Relaxed structures: I4mm Pb2ZrTiO6(110) [perovskite (100)] on Pnma Sb2Se3(100)

3 cells of Pb2ZrTiO6(110) on 2 of Sb2Se3(100), with [001] along [010]; the film is strained by −3.5% and −3.7% in the plane and +3.2% along its normal. The learned potential PET-MAD placed the film on the substrate, for up to three pairs of terminations. DFT then relaxed up to 6 Å on each side of the interface, with the rest of the substrate held and the rest of the film rigid, and the same atoms of each slab alone.

The strained slab of I4mm Pb2ZrTiO6(110) [perovskite (100)] alone (90 O, 30 Pb, 15 Ti and 15 Zr atoms), relaxed in r2SCAN+rVV10:
150
Lattice="-7.983 0 0 -3.9915 -11.6356 0 0 0 32" pbc="T T F"
O -9.134 -9.869 6.539
O -5.23 -6.07 6.506
O -5.117 -9.665 6.577
O -9.032 -5.874 6.583
Zr -5.136 -4.125 6.949
O -7.184 -3.895 6.923
O -7.052 -0.201 6.904
Ti -9.131 -11.629 7.046
Zr -5.121 -11.626 6.96
Zr -9.153 -7.876 6.979
O -3.198 -7.79 7.049
O -3.064 -4.03 6.986
O -1.187 -2.108 6.967
O -5.069 -2.004 6.987
O -3.194 -0.092 6.986
Ti -5.104 -7.853 7.056
Ti -9.113 -4.105 7.057
O -7.081 -7.928 7.225
Pb -7.133 -2.052 8.489
Pb -3.143 -2.051 8.483
O -9.132 -11.516 8.892
Pb -7.156 -9.738 8.924
O -9.065 -4.179 8.902
O -5.087 -11.611 8.961
O -9.163 -7.932 9.011
O -5.052 -7.81 8.95
Pb -7.155 -5.982 8.957
O -5.14 -4.226 8.954
Pb -11.166 -9.8 9.097
Pb -3.162 -5.934 9.062
O -7.172 -7.559 10.944
O -11.127 -11.389 11.011
O -5.357 -9.875 11.039
O -8.697 -9.749 11.049
O -3.042 -8.223 11.031
O -7.016 -4.369 11.049
Ti -5.168 -3.984 11.02
Zr -9.16 -3.939 11.024
O -3.16 -3.758 10.987
O -5.352 -2.146 11.01
O -0.71 -1.977 11.004
O -3.021 -0.408 11.044
Zr -5.158 -0.124 11.021
Ti -1.195 -0.14 11.014
Ti -9.16 -7.872 11.062
Zr -5.188 -7.859 11.072
O -9.382 -6.017 11.053
O -4.689 -5.893 11.052
O -8.975 -7.935 13.033
O -4.983 -4.056 13.033
O -0.992 -0.178 13.033
Pb -7.33 -9.716 13.062
Pb -3.339 -9.711 13.09
O -4.976 -7.926 13.129
Pb -7.33 -5.832 13.09
Pb -3.338 -5.837 13.062
O -8.968 -4.047 13.129
Pb -7.33 -1.959 13.062
Pb -3.339 -1.954 13.09
O -4.976 -0.169 13.129
O -8.966 -9.905 15.159
O -4.878 -9.77 15.152
O -6.989 -8.002 15.156
Zr -9.157 -7.866 15.153
Ti -5.156 -7.866 15.155
O -3.131 -7.912 15.159
O -4.975 -6.026 15.159
O -8.869 -5.891 15.152
O -2.998 -4.124 15.156
Ti -9.148 -3.987 15.155
O -7.122 -4.034 15.159
Zr -5.165 -3.987 15.153
O -0.983 -2.148 15.159
O -4.878 -2.013 15.152
O -6.989 -0.245 15.156
O -3.13 -0.155 15.159
Ti -5.156 -0.109 15.155
Zr -1.174 -0.109 15.153
Pb -7.33 -9.711 17.235
Pb -3.338 -9.716 17.207
O -4.983 -7.935 17.178
Pb -7.33 -5.837 17.207
Pb -3.339 -5.832 17.235
O -8.975 -4.056 17.178
Pb -7.33 -1.954 17.235
Pb -3.338 -1.959 17.207
O -4.983 -0.178 17.178
O -8.968 -7.926 17.274
O -4.976 -4.047 17.274
O -0.985 -0.169 17.274
O -4.975 -9.905 19.304
O -8.869 -9.77 19.297
O -2.998 -8.002 19.301
Ti -9.148 -7.866 19.301
O -7.122 -7.912 19.304
Zr -5.165 -7.866 19.298
O -8.966 -6.026 19.304
O -4.878 -5.891 19.297
O -6.989 -4.124 19.301
Zr -9.157 -3.987 19.298
Ti -5.156 -3.987 19.301
O -3.131 -4.034 19.304
O -4.975 -2.148 19.304
O -0.886 -2.013 19.297
O -7.122 -0.155 19.304
O -2.998 -0.245 19.301
Zr -5.165 -0.109 19.298
Ti -1.165 -0.109 19.301
Pb -11.278 -9.762 21.311
Pb -7.269 -9.758 21.309
O -9.004 -7.93 21.329
Pb -7.286 -5.884 21.311
Pb -3.277 -5.879 21.309
O -5.012 -4.052 21.329
Pb -7.269 -2.001 21.309
Pb -3.295 -2.005 21.311
O -1.021 -0.173 21.329
O -4.943 -7.907 21.425
O -8.934 -4.029 21.425
O -4.942 -0.15 21.425
O -7.01 -8.402 23.343
O -3.019 -4.524 23.343
O -7.01 -0.645 23.343
O -4.502 -9.766 23.362
Zr -9.161 -7.848 23.449
O -8.494 -5.888 23.362
Zr -5.169 -3.97 23.449
O -4.502 -2.009 23.362
Zr -1.178 -0.091 23.449
Ti -5.181 -7.867 23.497
Ti -9.173 -3.988 23.497
Ti -5.181 -0.11 23.497
O -7.136 -11.332 23.633
O -9.484 -9.897 23.571
O -3.145 -7.453 23.633
O -5.493 -6.018 23.571
O -7.136 -3.575 23.633
O -1.501 -2.139 23.571
O -5.267 -8.208 25.357
O -9.258 -4.33 25.357
O -5.267 -0.451 25.357
O -4.672 -11.593 25.452
Pb -3.413 -9.667 25.455
Pb -7.195 -9.536 25.471
O -8.663 -7.714 25.452
Pb -7.404 -5.788 25.455
Pb -3.203 -5.657 25.471
O -4.672 -3.836 25.452
Pb -3.413 -1.909 25.455
Pb -7.195 -1.779 25.471

The interface (90 O, 30 Pb, 32 Sb, 48 Se, 15 Ti and 15 Zr atoms), relaxed in r2SCAN+rVV10:
230
Lattice="-7.983 0 0 -3.9915 -11.6356 0 0 0 60.48" pbc="T T F"
Se -10.981 -9.415 7.899
Se -6.989 -9.415 7.899
Se -8.986 -6.355 8.716
Se -4.995 -6.355 8.716
Sb -8.989 -11.11 8.771
Sb -4.997 -11.11 8.771
Se -6.986 -1.552 9.895
Se -2.994 -1.552 9.895
Sb -6.991 -7.593 9.961
Sb -3 -7.593 9.961
Sb -8.986 -3.757 10.878
Sb -4.995 -3.757 10.878
Se -8.983 -10.143 11.149
Se -4.991 -10.143 11.149
Se -6.989 -5.22 11.98
Se -2.998 -5.22 11.98
Sb -6.99 -0.424 12.224
Sb -2.999 -0.424 12.224
Se -4.989 -2.251 13.049
Se -0.998 -2.251 13.049
Se -6.985 -8.068 14.003
Se -2.994 -8.068 14.003
Sb -8.981 -6.258 14.782
Sb -4.989 -6.258 14.782
Se -8.981 -11.002 14.995
Se -4.989 -11.002 14.995
Se -6.985 -4.331 15.884
Se -2.994 -4.331 15.884
Sb -10.977 -9.64 16.165
Sb -6.985 -9.64 16.165
Sb -4.989 -1.996 16.884
Sb -0.998 -1.996 16.884
Se -8.981 -7.304 17.164
Se -4.989 -7.304 17.164
Se -6.985 -0.633 18.054
Se -2.994 -0.633 18.054
Sb -6.985 -5.378 18.266
Sb -2.994 -5.378 18.266
Se -8.981 -3.567 19.045
Se -4.989 -3.567 19.045
Se -10.977 -9.385 20
Se -6.985 -9.385 20
Sb -8.981 -11.196 20.779
Sb -4.989 -11.196 20.779
Se -8.981 -6.451 20.991
Se -4.989 -6.451 20.991
Se -6.985 -1.487 21.881
Se -2.994 -1.487 21.881
Sb -6.985 -7.814 22.161
Sb -2.994 -7.814 22.161
Sb -8.981 -3.822 22.88
Sb -4.989 -3.822 22.88
Se -8.981 -10.149 23.161
Se -4.989 -10.149 23.161
Se -6.985 -5.184 24.05
Se -2.994 -5.184 24.05
Sb -6.985 -0.44 24.262
Sb -2.994 -0.44 24.262
Se -4.989 -2.251 25.042
Se -0.998 -2.251 25.042
Se -6.867 -8.078 25.981
Se -2.869 -8.076 25.982
Sb -8.848 -6.246 26.778
Sb -4.856 -6.231 26.784
Se -8.864 -11.015 27.026
Se -4.871 -10.996 27.01
Se -6.859 -4.347 27.862
Se -2.876 -4.349 27.855
Sb -10.861 -9.594 28.145
Sb -6.872 -9.596 28.144
Sb -4.863 -1.83 28.998
Sb -0.871 -1.815 28.954
Se -8.854 -7.331 29.14
Se -4.864 -7.327 29.14
Sb -6.873 -5.335 30.242
Sb -2.882 -5.343 30.231
Se -6.867 -0.583 30.246
Se -2.858 -0.58 30.244
Se -8.85 -3.575 30.987
Se -4.852 -3.593 31.039
Pb -6.871 -10.723 33.768
Pb -10.652 -10.597 33.757
O -4.138 -8.766 33.786
Pb -2.856 -6.861 33.806
Pb -6.638 -6.724 33.791
O -8.12 -4.912 33.788
Pb -6.896 -2.913 33.798
Pb -2.701 -2.801 33.786
O -4.168 -0.983 33.801
O -8.729 -9.262 33.878
O -4.711 -5.391 33.879
O -0.774 -1.462 33.905
O -6.616 -8.474 35.602
O -2.624 -4.623 35.636
O -6.63 -0.726 35.617
O -5.002 -10.931 35.694
Ti -8.646 -8.922 35.748
O -8.988 -7.066 35.667
O -4.971 -3.179 35.673
Zr -4.641 -8.896 35.794
Zr -8.628 -5.016 35.788
Ti -4.638 -5.03 35.751
Zr -4.655 -1.124 35.808
Ti -0.677 -1.144 35.766
O -7.976 -10.805 35.882
O -10.481 -9.441 35.899
O -3.981 -6.937 35.875
O -6.481 -5.563 35.894
O -8.005 -3.052 35.886
O -2.513 -1.663 35.929
O -8.412 -8.937 37.802
O -4.428 -5.067 37.801
O -0.429 -1.182 37.812
Pb -10.727 -10.817 37.928
Pb -6.732 -10.823 37.923
O -4.492 -8.972 37.908
Pb -6.731 -6.94 37.922
Pb -2.737 -6.943 37.917
O -8.475 -5.102 37.907
Pb -6.74 -3.068 37.924
Pb -2.743 -3.068 37.916
O -4.503 -1.214 37.916
O -8.436 -10.955 39.943
O -4.347 -10.819 39.936
O -6.459 -9.052 39.94
O -10.583 -8.962 39.943
Zr -8.626 -8.916 39.937
Ti -4.626 -8.916 39.94
O -4.445 -7.076 39.943
O -8.339 -6.941 39.936
O -2.468 -5.174 39.94
O -6.592 -5.083 39.943
Ti -8.618 -5.037 39.94
Zr -4.635 -5.037 39.937
O -8.436 -3.198 39.943
O -4.347 -3.062 39.936
O -6.459 -1.295 39.94
Ti -4.626 -1.159 39.94
O -2.6 -1.205 39.943
Zr -0.644 -1.159 39.937
Pb -10.791 -10.766 41.992
Pb -6.8 -10.761 42.02
O -4.453 -8.985 41.963
Pb -6.799 -6.887 41.992
Pb -2.808 -6.882 42.02
O -8.444 -5.106 41.963
Pb -6.8 -3.004 42.02
Pb -2.808 -3.009 41.992
O -4.453 -1.227 41.963
O -8.438 -8.976 42.058
O -4.446 -5.097 42.058
O -0.455 -1.218 42.058
O -4.445 -10.955 44.088
O -8.339 -10.819 44.081
O -10.451 -9.052 44.086
O -6.592 -8.962 44.089
Ti -8.618 -8.916 44.085
Zr -4.635 -8.916 44.083
O -8.436 -7.076 44.088
O -4.347 -6.941 44.081
O -6.459 -5.174 44.086
O -2.6 -5.083 44.089
Zr -8.626 -5.037 44.083
Ti -4.626 -5.037 44.085
O -4.445 -3.198 44.088
O -8.339 -3.062 44.081
O -2.468 -1.295 44.086
O -6.592 -1.205 44.089
Zr -4.635 -1.159 44.083
Ti -0.635 -1.159 44.085
Pb -6.799 -10.766 46.137
O -8.444 -8.985 46.108
Pb -2.808 -6.887 46.137
O -4.453 -5.106 46.108
Pb -6.799 -3.009 46.137
O -0.461 -1.227 46.108
Pb -10.791 -10.761 46.165
O -4.446 -8.976 46.203
Pb -6.8 -6.882 46.165
O -8.438 -5.097 46.203
Pb -2.808 -3.004 46.165
O -4.446 -1.218 46.203
O -8.842 -10.945 48.234
O -4.144 -10.802 48.187
O -6.487 -9.286 48.21
Zr -8.644 -8.896 48.187
Ti -4.649 -8.922 48.202
O -10.615 -8.605 48.247
O -4.85 -7.066 48.234
O -8.136 -6.923 48.187
O -2.495 -5.408 48.21
Ti -8.641 -5.044 48.202
Zr -4.652 -5.018 48.187
O -6.623 -4.727 48.247
O -8.842 -3.188 48.234
O -4.144 -3.045 48.187
O -6.487 -1.529 48.21
Ti -4.649 -1.165 48.202
Zr -0.661 -1.139 48.187
O -2.632 -0.848 48.247
O -4.587 -9.026 50.259
O -8.534 -8.878 50.302
O -8.579 -5.148 50.259
O -4.543 -4.999 50.302
O -4.587 -1.269 50.259
O -0.552 -1.121 50.302
Pb -10.633 -10.802 50.387
Pb -6.641 -10.79 50.41
Pb -6.642 -6.923 50.387
Pb -2.649 -6.911 50.41
Pb -6.641 -3.033 50.41
Pb -2.65 -3.045 50.387
O -10.51 -9.013 52.172
Ti -8.601 -8.895 52.161
O -6.64 -8.838 52.197
O -6.518 -5.135 52.172
Ti -4.609 -5.016 52.161
O -2.649 -4.959 52.197
O -2.527 -1.256 52.172
O -6.64 -1.081 52.197
Ti -0.618 -1.138 52.161
Zr -4.611 -8.912 52.269
Zr -8.602 -5.034 52.269
Zr -4.611 -1.155 52.269
O -8.474 -10.768 52.469
O -4.483 -6.889 52.469
O -8.474 -3.011 52.469
O -4.659 -10.944 52.557
O -8.651 -7.066 52.557
O -4.659 -3.187 52.557

The strained slab of I4mm Pb2ZrTiO6(110) [perovskite (100)] alone (90 O, 30 Pb, 15 Ti and 15 Zr atoms), relaxed in r2SCAN+rVV10:
150
Lattice="-7.983 0 0 -3.9915 -11.6356 0 0 0 32" pbc="T T F"
Pb -6.845 -10.726 6.629
Pb -10.631 -10.59 6.612
O -4.123 -8.771 6.631
Pb -2.853 -6.848 6.629
Pb -6.639 -6.71 6.612
O -8.115 -4.892 6.631
Pb -6.845 -2.969 6.629
Pb -2.648 -2.833 6.612
O -4.122 -1.014 6.631
O -8.701 -9.262 6.727
O -4.709 -5.383 6.727
O -0.719 -1.505 6.727
O -4.966 -10.947 8.512
O -6.595 -8.493 8.452
O -8.957 -7.069 8.513
O -2.604 -4.614 8.452
O -4.966 -3.19 8.513
O -6.595 -0.736 8.452
Ti -8.618 -8.921 8.586
Zr -4.621 -8.898 8.63
Zr -8.612 -5.02 8.63
Ti -4.627 -5.042 8.586
Ti -0.636 -1.164 8.587
Zr -4.621 -1.141 8.63
O -7.95 -10.82 8.715
O -10.458 -9.452 8.735
O -3.959 -6.941 8.715
O -6.467 -5.574 8.736
O -7.95 -3.062 8.715
O -2.475 -1.695 8.735
O -8.394 -8.954 10.643
O -4.402 -5.075 10.643
O -0.411 -1.197 10.643
O -4.465 -8.978 10.748
O -8.456 -5.099 10.748
O -4.465 -1.22 10.748
Pb -10.702 -10.822 10.758
Pb -6.714 -10.828 10.76
Pb -6.711 -6.943 10.758
Pb -2.722 -6.95 10.759
Pb -6.714 -3.071 10.759
Pb -2.72 -3.065 10.758
O -8.414 -10.959 12.781
O -4.325 -10.824 12.774
O -6.437 -9.057 12.779
O -10.561 -8.967 12.781
Zr -8.604 -8.921 12.776
Ti -4.604 -8.921 12.778
O -4.422 -7.081 12.781
O -8.316 -6.946 12.774
O -2.445 -5.178 12.779
O -6.569 -5.088 12.781
Ti -8.595 -5.042 12.778
Zr -4.612 -5.042 12.776
O -8.414 -3.202 12.781
O -4.325 -3.067 12.774
O -6.437 -1.3 12.779
Ti -4.604 -1.163 12.778
O -2.578 -1.21 12.781
Zr -0.621 -1.163 12.776
Pb -10.768 -10.77 14.83
O -4.431 -8.989 14.801
Pb -6.777 -6.892 14.83
O -8.422 -5.111 14.801
Pb -2.785 -3.013 14.83
O -4.431 -1.232 14.801
Pb -6.778 -10.765 14.858
O -8.415 -8.98 14.896
Pb -2.786 -6.887 14.858
O -4.424 -5.102 14.896
Pb -6.778 -3.008 14.858
O -0.432 -1.223 14.896
O -4.422 -10.959 16.926
O -8.316 -10.824 16.919
O -10.428 -9.057 16.924
O -6.569 -8.967 16.927
Ti -8.595 -8.921 16.923
Zr -4.613 -8.921 16.921
O -8.414 -7.081 16.926
O -4.325 -6.946 16.919
O -6.437 -5.178 16.924
O -2.578 -5.088 16.927
Zr -8.604 -5.042 16.921
Ti -4.604 -5.042 16.923
O -4.422 -3.202 16.926
O -8.316 -3.067 16.919
O -2.445 -1.3 16.924
O -6.569 -1.21 16.927
Zr -4.612 -1.163 16.921
Ti -0.612 -1.163 16.923
O -8.422 -8.989 18.946
O -4.431 -5.111 18.946
O -0.439 -1.232 18.946
Pb -10.769 -10.765 19.003
Pb -6.777 -10.77 18.975
O -4.424 -8.98 19.042
Pb -6.778 -6.887 19.003
Pb -2.785 -6.892 18.975
O -8.415 -5.102 19.042
Pb -6.777 -3.013 18.975
Pb -2.786 -3.008 19.003
O -4.424 -1.223 19.042
O -4.122 -10.806 21.026
O -6.464 -9.291 21.049
Zr -8.621 -8.901 21.026
Ti -4.627 -8.927 21.04
O -8.113 -6.928 21.026
O -2.473 -5.413 21.049
Ti -8.618 -5.048 21.04
Zr -4.63 -5.023 21.026
O -4.122 -3.049 21.026
O -6.464 -1.534 21.049
Ti -4.627 -1.17 21.04
Zr -0.638 -1.144 21.026
O -8.819 -10.949 21.073
O -10.592 -8.61 21.085
O -4.828 -7.071 21.073
O -6.601 -4.732 21.085
O -8.819 -3.192 21.073
O -2.609 -0.853 21.085
O -4.565 -9.031 23.098
O -8.512 -8.882 23.141
O -8.556 -5.152 23.098
O -4.521 -5.004 23.141
O -4.565 -1.274 23.098
O -0.529 -1.125 23.141
Pb -10.611 -10.807 23.225
Pb -6.618 -10.794 23.249
Pb -6.619 -6.928 23.225
Pb -2.627 -6.916 23.249
Pb -6.618 -3.038 23.249
Pb -2.628 -3.05 23.225
O -10.487 -9.018 25.011
Ti -8.579 -8.9 24.999
O -6.618 -8.843 25.035
O -6.496 -5.139 25.011
Ti -4.587 -5.021 24.999
O -2.626 -4.964 25.035
O -2.504 -1.261 25.011
O -6.618 -1.085 25.035
Ti -0.596 -1.143 24.999
Zr -4.588 -8.917 25.107
Zr -8.58 -5.038 25.107
Zr -4.588 -1.16 25.107
O -8.452 -10.773 25.308
O -4.46 -6.894 25.308
O -8.452 -3.015 25.308
O -4.637 -10.949 25.395
O -8.628 -7.071 25.395
O -4.637 -3.192 25.395
